Relaxed structures: Pnma TcP3(100) on Pca21 HfO2(100)

5 cells of TcP3(100) on 3 of HfO2(100), with [001] along [010]; the film is strained by −2.2% and −2.7% in the plane and +1.2% along its normal. The learned potential PET-MAD placed the film on the substrate, for up to three pairs of terminations. DFT then relaxed up to 6 Å on each side of the interface, with the rest of the substrate held and the rest of the film rigid, and the same atoms of each slab alone.

The interface (42 Hf, 84 O, 90 P and 30 Tc atoms), relaxed in r2SCAN+rVV10:
246
Lattice="5.0147 0 0 0 15.1113 0 0 0 56" pbc="T T F"
O 0.015 3.817 7.527
O 0.015 8.854 7.527
O 0.015 13.891 7.527
O 2.463 1.127 7.712
O 2.463 6.164 7.712
O 2.463 11.201 7.712
Hf 1.203 2.534 8.461
Hf 1.203 7.571 8.461
Hf 1.203 12.608 8.461
Hf 3.792 4.989 8.643
Hf 3.792 10.026 8.643
Hf 3.792 15.063 8.643
O 2.72 3.434 9.329
O 2.72 8.472 9.329
O 2.72 13.509 9.329
O 0.083 1.286 9.578
O 0.083 6.323 9.578
O 0.083 11.36 9.578
O 0.11 3.794 10.117
O 0.11 8.831 10.117
O 0.11 13.868 10.117
O 2.738 0.844 10.455
O 2.738 5.881 10.455
O 2.738 10.919 10.455
Hf 3.818 2.518 11.051
Hf 3.818 7.554 11.051
Hf 3.818 12.592 11.051
Hf 1.179 5.009 11.377
Hf 1.179 10.046 11.377
Hf 1.179 15.083 11.377
O 2.18 3.27 11.948
O 2.18 8.307 11.948
O 2.18 13.344 11.948
O 4.831 1.26 12.368
O 4.831 6.297 12.368
O 4.831 11.334 12.368
O 4.823 3.772 12.675
O 4.823 8.809 12.675
O 4.823 13.846 12.675
O 2.146 0.694 13.163
O 2.146 5.731 13.163
O 2.146 10.768 13.163
Hf 1.165 2.521 13.681
Hf 1.165 7.559 13.681
Hf 1.165 12.596 13.681
Hf 3.849 0.003 14.022
Hf 3.849 5.04 14.022
Hf 3.849 10.077 14.022
O 2.869 3.213 14.541
O 2.869 8.25 14.541
O 2.869 13.287 14.541
O 0.203 1.261 15.078
O 0.203 6.298 15.078
O 0.203 11.335 15.078
O 0.203 3.779 15.237
O 0.203 8.816 15.237
O 0.203 13.854 15.237
O 2.869 0.694 15.774
O 2.869 5.731 15.774
O 2.869 10.768 15.774
Hf 3.849 2.521 16.293
Hf 3.849 7.559 16.293
Hf 3.849 12.596 16.293
Hf 1.165 0.003 16.634
Hf 1.165 5.04 16.634
Hf 1.165 10.077 16.634
O 2.146 3.213 17.152
O 2.146 8.25 17.152
O 2.146 13.287 17.152
O 4.812 1.261 17.689
O 4.812 6.298 17.689
O 4.812 11.335 17.689
O 4.812 3.779 17.848
O 4.812 8.816 17.848
O 4.812 13.854 17.848
O 2.146 0.694 18.386
O 2.146 5.731 18.386
O 2.146 10.768 18.386
Hf 1.165 2.521 18.904
Hf 1.165 7.559 18.904
Hf 1.165 12.596 18.904
Hf 3.849 0.003 19.245
Hf 3.849 5.04 19.245
Hf 3.849 10.077 19.245
O 2.869 3.213 19.763
O 2.869 8.25 19.763
O 2.869 13.287 19.763
O 0.196 1.25 20.236
O 0.194 6.293 20.273
O 0.209 11.311 20.259
O 0.2 3.777 20.514
O 0.185 8.809 20.542
O 0.222 13.834 20.489
O 2.842 0.751 20.985
O 2.852 5.746 20.999
O 2.859 10.79 21.022
Hf 3.81 2.539 21.525
Hf 3.927 12.54 21.529
Hf 3.841 7.537 21.569
Hf 1.175 0.015 21.817
Hf 1.172 5.038 21.879
Hf 1.189 10.035 21.896
O 2.204 3.29 22.515
O 2.193 8.295 22.47
O 2.373 13.437 22.485
O 4.811 1.222 22.713
O 4.87 6.308 22.849
O 4.956 11.339 22.845
O 4.972 13.818 23.127
O 4.816 3.759 23.195
O 4.866 8.832 23.295
O 2.217 5.867 23.578
O 2.005 0.714 23.683
O 2.274 10.848 23.674
Hf 1.347 12.592 24.119
Hf 1.179 7.505 24.233
Hf 0.984 2.381 24.251
Hf 3.748 15.001 24.281
Hf 3.668 4.875 24.425
Hf 3.751 9.976 24.675
O 4.241 1.554 25.061
O 2.841 8.227 25.113
O 2.449 3.6 25.208
O 2.731 13.521 25.215
O 0.1 5.986 25.367
O 4.915 11.72 25.388
P 0.606 9.099 26.568
P 0.554 14.834 26.569
P 0.525 2.895 26.75
P 0.808 5.914 26.898
P 0.604 11.824 26.865
Tc 2.253 7.686 27.387
Tc 2.191 1.263 27.505
Tc 2.242 4.114 27.497
Tc 2.262 10.494 27.547
Tc 2.207 13.432 27.478
P 3.825 5.922 27.902
P 4.003 9.014 27.955
P 3.913 14.917 27.978
P 3.9 2.733 28.076
P 3.877 11.943 28.083
P 1.32 7.426 29.496
P 1.299 1.311 29.555
P 1.306 4.364 29.552
P 1.336 10.426 29.616
P 1.319 13.439 29.573
P 4.792 5.901 29.897
P 4.841 2.84 30.023
P 4.841 8.926 29.986
P 4.848 11.93 30.034
P 4.81 14.924 29.99
P 2.197 1.34 31.585
P 2.187 4.382 31.589
P 2.193 7.388 31.562
P 2.186 10.415 31.614
P 2.196 13.437 31.596
Tc 3.862 2.862 32.106
Tc 3.862 5.885 32.106
Tc 3.862 8.907 32.106
Tc 3.862 11.929 32.106
Tc 3.862 14.951 32.106
P 0.507 1.335 32.989
P 0.507 4.357 32.989
P 0.507 7.379 32.989
P 0.507 10.402 32.989
P 0.507 13.424 32.989
P 3.011 2.851 34.315
P 3.011 5.873 34.315
P 3.011 8.896 34.315
P 3.011 11.918 34.315
P 3.011 14.94 34.315
Tc 1.353 1.353 35.194
Tc 1.353 4.376 35.194
Tc 1.353 7.398 35.194
Tc 1.353 10.42 35.194
Tc 1.353 13.442 35.194
P 4.69 2.863 35.713
P 4.69 5.886 35.713
P 4.69 8.908 35.713
P 4.69 11.93 35.713
P 4.69 14.952 35.713
P 2.316 1.38 37.338
P 2.316 4.402 37.338
P 2.316 7.424 37.338
P 2.316 10.447 37.338
P 2.316 13.469 37.338
P 3.824 2.889 37.733
P 3.824 5.911 37.733
P 3.824 8.933 37.733
P 3.824 11.955 37.733
P 3.824 14.978 37.733
P 1.45 1.405 39.36
P 1.45 4.428 39.36
P 1.45 7.45 39.36
P 1.45 10.472 39.36
P 1.45 13.495 39.36
Tc 4.789 2.911 39.874
Tc 4.789 5.933 39.874
Tc 4.789 8.955 39.874
Tc 4.789 11.978 39.874
Tc 4.789 15 39.874
P 3.13 1.419 40.757
P 3.13 4.442 40.757
P 3.13 7.464 40.757
P 3.13 10.486 40.757
P 3.13 13.508 40.757
P 0.625 2.93 42.081
P 0.625 5.952 42.081
P 0.625 8.974 42.081
P 0.625 11.997 42.081
P 0.625 15.019 42.081
Tc 2.283 1.397 42.965
Tc 2.283 4.419 42.965
Tc 2.283 7.441 42.965
Tc 2.283 10.463 42.965
Tc 2.283 13.486 42.965
P 3.958 2.911 43.478
P 3.958 5.934 43.478
P 3.958 8.956 43.478
P 3.958 11.978 43.478
P 3.958 15 43.478
P 1.355 1.403 45.106
P 1.355 4.425 45.106
P 1.355 7.447 45.106
P 1.355 10.47 45.106
P 1.355 13.492 45.106
P 4.857 2.913 45.494
P 4.857 5.935 45.494
P 4.857 8.957 45.494
P 4.857 11.979 45.494
P 4.857 15.002 45.494
P 2.212 1.402 47.155
P 2.212 4.424 47.155
P 2.212 7.447 47.155
P 2.212 10.469 47.155
P 2.212 13.491 47.155
Tc 3.945 2.911 47.498
Tc 3.945 5.933 47.498
Tc 3.945 8.956 47.498
Tc 3.945 11.978 47.498
Tc 3.945 15 47.498
P 0.496 1.403 48.465
P 0.496 4.426 48.465
P 0.496 7.448 48.465
P 0.496 10.47 48.465
P 0.496 13.492 48.465

The strained slab of Pnma TcP3(100) alone (90 P and 30 Tc atoms), relaxed in r2SCAN+rVV10:
120
Lattice="5.0147 0 0 0 15.1113 0 0 0 35.84" pbc="T T F"
P 0.508 2.927 6.922
P 0.508 5.949 6.922
P 0.508 8.972 6.922
P 0.508 11.994 6.922
P 0.508 15.016 6.922
Tc 2.104 1.416 7.955
Tc 2.104 4.439 7.955
Tc 2.104 7.461 7.955
Tc 2.104 10.483 7.955
Tc 2.104 13.505 7.955
P 3.838 2.927 8.321
P 3.838 5.95 8.321
P 3.838 8.972 8.321
P 3.838 11.994 8.321
P 3.838 15.016 8.321
P 1.191 1.417 9.966
P 1.191 4.439 9.966
P 1.191 7.461 9.966
P 1.191 10.483 9.966
P 1.191 13.506 9.966
P 4.689 2.928 10.357
P 4.689 5.95 10.357
P 4.689 8.973 10.357
P 4.689 11.995 10.357
P 4.689 15.017 10.357
P 2.075 1.415 11.989
P 2.075 4.437 11.989
P 2.075 7.459 11.989
P 2.075 10.481 11.989
P 2.075 13.504 11.989
Tc 3.746 2.929 12.49
Tc 3.746 5.951 12.49
Tc 3.746 8.973 12.49
Tc 3.746 11.996 12.49
Tc 3.746 15.018 12.49
P 0.391 1.402 13.373
P 0.391 4.424 13.373
P 0.391 7.446 13.373
P 0.391 10.468 13.373
P 0.391 13.491 13.373
P 2.895 2.918 14.698
P 2.895 5.94 14.698
P 2.895 8.962 14.698
P 2.895 11.985 14.698
P 2.895 15.007 14.698
Tc 1.237 1.42 15.578
Tc 1.237 4.442 15.578
Tc 1.237 7.465 15.578
Tc 1.237 10.487 15.578
Tc 1.237 13.509 15.578
P 4.574 2.93 16.096
P 4.574 5.952 16.096
P 4.574 8.975 16.096
P 4.574 11.997 16.096
P 4.574 15.019 16.096
P 2.2 1.447 17.721
P 2.2 4.469 17.721
P 2.2 7.491 17.721
P 2.2 10.513 17.721
P 2.2 13.536 17.721
P 3.708 2.955 18.116
P 3.708 5.978 18.116
P 3.708 9 18.116
P 3.708 12.022 18.116
P 3.708 15.044 18.116
P 1.334 1.472 19.743
P 1.334 4.495 19.743
P 1.334 7.517 19.743
P 1.334 10.539 19.743
P 1.334 13.561 19.743
Tc 4.673 2.978 20.257
Tc 4.673 6 20.257
Tc 4.673 9.022 20.257
Tc 4.673 12.044 20.257
Tc 4.673 15.067 20.257
P 3.014 1.486 21.14
P 3.014 4.508 21.14
P 3.014 7.531 21.14
P 3.014 10.553 21.14
P 3.014 13.575 21.14
P 0.509 2.997 22.464
P 0.509 6.019 22.464
P 0.509 9.041 22.464
P 0.509 12.063 22.464
P 0.509 15.086 22.464
Tc 2.167 1.464 23.348
Tc 2.167 4.486 23.348
Tc 2.167 7.508 23.348
Tc 2.167 10.53 23.348
Tc 2.167 13.553 23.348
P 3.842 2.978 23.861
P 3.842 6 23.861
P 3.842 9.023 23.861
P 3.842 12.045 23.861
P 3.842 15.067 23.861
P 1.239 1.47 25.49
P 1.239 4.492 25.49
P 1.239 7.514 25.49
P 1.239 10.536 25.49
P 1.239 13.559 25.49
P 4.741 2.979 25.878
P 4.741 6.002 25.878
P 4.741 9.024 25.878
P 4.741 12.046 25.878
P 4.741 15.068 25.878
P 2.096 1.469 27.539
P 2.096 4.491 27.539
P 2.096 7.513 27.539
P 2.096 10.536 27.539
P 2.096 13.558 27.539
Tc 3.829 2.978 27.882
Tc 3.829 6 27.882
Tc 3.829 9.022 27.882
Tc 3.829 12.045 27.882
Tc 3.829 15.067 27.882
P 0.38 1.47 28.848
P 0.38 4.492 28.848
P 0.38 7.514 28.848
P 0.38 10.537 28.848
P 0.38 13.559 28.848
